Relaxed surfaces of IrV3O9 (P63/mmc)

Miller indices refer to the conventional cell with roughly a = 7.7 Å, c = 10.0 Å. A slab's termination, or an adsorbate's site, needn't be the most stable one. Unless it was free, the lattice is the bulk crystal's, which may come from another functional.

A (10-10) slab (4 Ir, 36 O and 12 V atoms), relaxed in r2SCAN+U:
52
Lattice="7.7034 0 0 0 9.9573 0 0 0 27.9027" pbc="T T F"
O 1.554 3.78 7.512
O 6.137 3.766 7.551
O 3.821 2.202 8.031
Ir 0.002 4.275 8.29
O 1.371 1.115 8.517
O 6.259 1.093 8.503
V 5.467 2.44 8.643
V 2.172 2.457 8.647
O 0.016 7.849 8.567
O 0.02 5.339 9.776
V 0.012 7.14 9.968
O 2.402 2.942 10.354
O 5.261 2.916 10.353
O 1.444 7.585 10.924
O 6.265 7.563 10.905
V 3.829 2.853 11.407
O 3.818 1.409 12.238
O 3.839 4.14 12.458
V 1.631 7.721 12.694
V 6.054 7.72 12.67
O 5.239 9.128 13.029
O 2.445 9.121 13.079
O 5.231 6.397 13.246
O 2.445 6.389 13.264
O 7.689 7.756 13.369
Ir 3.851 0.295 13.851
Ir 3.848 5.272 14.068
O 5.253 1.431 14.626
O 0.011 2.791 14.551
O 2.47 1.423 14.677
O 2.46 4.153 14.89
O 5.257 4.159 14.869
V 6.069 2.748 15.225
V 1.645 2.746 15.251
O 3.887 9.141 15.474
O 3.856 6.407 15.665
V 3.871 7.842 16.51
O 1.432 2.591 17.017
O 6.252 2.575 16.991
O 2.437 7.924 17.555
O 5.296 7.889 17.572
V 7.688 2.145 17.948
O 7.686 0.342 18.136
V 2.202 7.424 19.256
V 5.498 7.418 19.286
O 7.671 2.844 19.353
O 1.407 6.076 19.362
O 6.294 6.075 19.442
Ir 7.685 9.242 19.626
O 3.843 7.174 19.884
O 1.549 8.742 20.371
O 6.127 8.754 20.396

A (10-10) slab with CO added as an adsorbate (1 C, 4 Ir, 37 O and 12 V atoms), relaxed in r2SCAN+U with the first 15 atoms held:
54
Lattice="7.7034 0 0 0 9.9573 0 0 0 27.9027" pbc="T T F"
O 1.617 3.863 6.173
O 6.216 3.717 6.456
O 3.782 2.226 6.752
O 1.278 1.181 7.096
Ir 0.11 4.299 7.063
O 6.151 1.017 7.327
V 2.103 2.494 7.335
O 0.146 7.872 7.323
V 5.395 2.389 7.43
O 0.152 5.368 8.545
V 0.092 7.17 8.726
O 2.316 2.88 9.078
O 5.169 2.863 9.129
O 6.304 7.573 9.603
O 1.481 7.631 9.736
V 3.715 2.851 10.159
O 3.695 1.456 11.065
O 3.736 4.198 11.137
V 6.02 7.76 11.357
V 1.596 7.738 11.514
O 5.221 9.189 11.678
O 5.148 6.461 11.914
O 2.429 9.115 11.934
O 2.368 6.385 12.098
O 7.626 7.784 12.121
Ir 3.868 0.295 12.634
Ir 3.842 5.279 12.779
O 5.295 1.44 13.344
O 0.083 2.765 13.291
O 5.326 4.177 13.443
O 2.514 1.365 13.577
O 2.536 4.102 13.657
V 6.111 2.78 13.894
V 1.687 2.727 14.057
O 4.053 9.094 14.212
O 3.945 6.361 14.414
V 4.007 7.8 15.255
O 6.216 2.709 15.674
O 1.393 2.636 15.818
O 5.408 7.81 16.335
O 2.561 7.939 16.285
V 7.598 2.238 16.688
O 7.516 0.434 16.856
V 2.306 7.462 17.98
O 7.547 2.937 18.093
O 1.528 6.1 18.065
V 5.597 7.495 18.096
Ir 7.578 9.332 18.343
O 6.409 6.186 18.398
O 3.912 7.262 18.671
O 1.495 8.805 18.936
O 6.073 8.886 19.234
C 0.172 6.549 21.108
O 7.542 5.651 21.7

A (10-10) slab with CO added as an adsorbate (1 C, 4 Ir, 37 O and 12 V atoms), relaxed in r2SCAN+U with the first 15 atoms held:
54
Lattice="7.7034 0 0 0 9.9573 0 0 0 27.9027" pbc="T T F"
O 1.617 3.863 6.173
O 6.216 3.717 6.456
O 3.782 2.226 6.752
O 1.278 1.181 7.096
Ir 0.11 4.299 7.063
O 6.151 1.017 7.327
V 2.103 2.494 7.335
O 0.146 7.872 7.323
V 5.395 2.389 7.43
O 0.152 5.368 8.545
V 0.092 7.17 8.726
O 2.316 2.88 9.078
O 5.169 2.863 9.129
O 6.304 7.573 9.603
O 1.481 7.631 9.736
V 3.713 2.783 10.159
O 3.651 1.304 10.933
O 3.781 4.032 11.256
V 6.02 7.712 11.359
V 1.598 7.648 11.515
O 5.287 9.172 11.68
O 5.082 6.444 11.892
O 2.294 6.22 12.013
O 2.509 8.949 12.013
O 7.627 7.699 12.124
Ir 3.899 0.269 12.577
Ir 3.804 5.247 12.806
O 5.261 1.554 13.163
O 0.076 2.812 13.256
O 2.492 1.335 13.448
O 5.338 4.268 13.568
O 2.545 4.061 13.75
V 6.101 2.807 13.86
V 1.672 2.663 14.03
O 4.221 9.184 14.223
O 3.754 6.477 14.341
V 3.877 7.892 15.207
O 6.202 2.558 15.605
O 1.356 2.411 15.753
O 2.333 8.293 16.031
O 5.069 7.677 16.512
V 7.555 2.081 16.679
O 7.342 0.396 17.091
V 1.85 8.189 17.718
O 0.292 7.564 17.838
O 7.548 2.934 18.004
V 4.889 7.183 18.214
O 5.346 5.701 18.462
O 3.105 7.285 18.538
O 1.62 9.681 18.482
Ir 7.28 9.316 18.729
O 5.771 8.284 19.282
C 6.798 0.767 19.815
O 6.526 1.579 20.565

A (10-10) slab (4 Ir, 36 O and 12 V atoms), relaxed in r2SCAN+U with the first 15 atoms held:
52
Lattice="7.7034 0 0 0 9.9573 0 0 0 27.9027" pbc="T T F"
O 1.617 3.863 6.173
O 6.216 3.717 6.456
O 3.782 2.226 6.752
O 1.278 1.181 7.096
Ir 0.11 4.299 7.063
O 6.151 1.017 7.327
V 2.103 2.494 7.335
O 0.146 7.872 7.323
V 5.395 2.389 7.43
O 0.152 5.368 8.545
V 0.092 7.17 8.726
O 2.316 2.88 9.078
O 5.169 2.863 9.129
O 6.304 7.573 9.603
O 1.481 7.631 9.736
V 3.71 2.938 10.156
O 3.662 4.384 10.992
O 3.714 1.643 11.198
V 6.019 7.839 11.339
V 1.597 7.822 11.512
O 5.202 9.273 11.607
O 5.148 6.547 11.906
O 2.402 9.242 11.853
O 7.623 7.887 12.109
O 2.387 6.527 12.198
Ir 3.868 0.332 12.647
Ir 3.86 5.318 12.713
O 5.346 4.112 13.128
O 0.129 2.731 13.218
O 5.335 1.381 13.438
O 2.569 4.089 13.566
O 2.538 1.352 13.679
V 6.139 2.807 13.783
V 1.7 2.746 14.045
O 4.006 8.978 14.102
O 4.134 6.25 14.432
V 4.036 7.732 15.199
O 6.201 3.048 15.524
O 1.315 2.749 15.794
O 2.482 7.711 16.119
O 5.274 8.009 16.414
V 7.498 2.738 16.718
O 1.688 0.042 17.524
O 7.055 1.188 17.472
V 2.18 8.407 17.69
O 7.477 3.88 17.798
V 5.347 7.968 18.239
Ir 7.509 9.563 18.289
O 0.746 7.843 18.436
O 5.794 6.539 18.693
O 3.597 8.234 18.671
O 6.141 9.129 19.413

A (10-10) slab with H2O added as an adsorbate (2 H, 4 Ir, 37 O and 12 V atoms), relaxed in r2SCAN+U with the first 15 atoms held:
55
Lattice="7.7034 0 0 0 9.9573 0 0 0 27.9027" pbc="T T F"
O 1.617 3.863 6.173
O 6.216 3.717 6.456
O 3.782 2.226 6.752
O 1.278 1.181 7.096
Ir 0.11 4.299 7.063
O 6.151 1.017 7.327
V 2.103 2.494 7.335
O 0.146 7.872 7.323
V 5.395 2.389 7.43
O 0.152 5.368 8.545
V 0.092 7.17 8.726
O 2.316 2.88 9.078
O 5.169 2.863 9.129
O 6.304 7.573 9.603
O 1.481 7.631 9.736
V 3.715 2.781 10.157
O 3.653 1.318 10.959
O 3.789 4.044 11.233
V 6.02 7.722 11.36
V 1.602 7.655 11.515
O 5.288 9.182 11.694
O 5.084 6.452 11.895
O 2.295 6.221 12
O 2.518 8.953 12.012
O 7.629 7.708 12.119
Ir 3.898 0.271 12.603
Ir 3.802 5.246 12.79
O 5.249 1.55 13.229
O 0.067 2.795 13.28
O 2.485 1.324 13.481
O 5.332 4.267 13.561
O 2.544 4.05 13.714
V 6.095 2.818 13.888
V 1.673 2.667 14.034
O 4.234 9.184 14.243
O 3.741 6.47 14.321
V 4.093 7.832 15.213
O 6.212 2.617 15.66
O 1.371 2.438 15.787
O 5.551 7.465 16.156
O 2.846 8.165 16.418
V 7.576 2.055 16.647
O 7.399 0.257 16.758
O 1.663 5.861 16.81
V 2.304 7.005 17.686
V 5.615 7.073 17.906
O 7.578 2.728 18.075
Ir 7.418 9.016 18.141
O 6.621 5.895 18.279
O 3.941 6.571 18.3
O 1.284 8.295 18.61
O 5.935 8.489 19.055
H 0.593 5.688 19.17
O 1.519 5.868 19.43
H 1.944 5.002 19.455

A (10-10) slab (4 Ir, 36 O and 12 V atoms), relaxed in r2SCAN+U with the first 15 atoms held:
52
Lattice="7.7034 0 0 0 9.9573 0 0 0 27.9027" pbc="T T F"
O 1.617 3.863 6.173
O 6.216 3.717 6.456
O 3.782 2.226 6.752
O 1.278 1.181 7.096
Ir 0.11 4.299 7.063
O 6.151 1.017 7.327
V 2.103 2.494 7.335
O 0.146 7.872 7.323
V 5.395 2.389 7.43
O 0.152 5.368 8.545
V 0.092 7.17 8.726
O 2.316 2.88 9.078
O 5.169 2.863 9.129
O 6.304 7.573 9.603
O 1.481 7.631 9.736
V 3.715 2.829 10.159
O 3.695 1.415 11.037
O 3.738 4.154 11.164
V 6.019 7.739 11.359
V 1.595 7.719 11.515
O 5.219 9.162 11.696
O 5.147 6.433 11.901
O 2.43 9.091 11.952
O 2.365 6.358 12.08
O 7.625 7.758 12.123
Ir 3.867 0.285 12.631
Ir 3.838 5.266 12.784
O 5.292 1.445 13.321
O 0.08 2.77 13.291
O 5.323 4.179 13.471
O 2.513 1.371 13.554
O 2.53 4.105 13.68
V 6.108 2.773 13.895
V 1.683 2.721 14.058
O 4.053 9.115 14.232
O 3.931 6.38 14.395
V 3.998 7.805 15.255
O 6.215 2.674 15.673
O 1.389 2.6 15.817
O 5.395 7.789 16.338
O 2.548 7.938 16.284
V 7.596 2.207 16.69
O 7.509 0.405 16.873
O 1.524 6.027 17.984
V 2.286 7.4 17.958
O 7.542 2.914 18.091
V 5.574 7.458 18.099
Ir 7.549 9.286 18.348
O 6.406 6.162 18.4
O 3.886 7.199 18.658
O 1.445 8.7 18.948
O 6.039 8.853 19.237
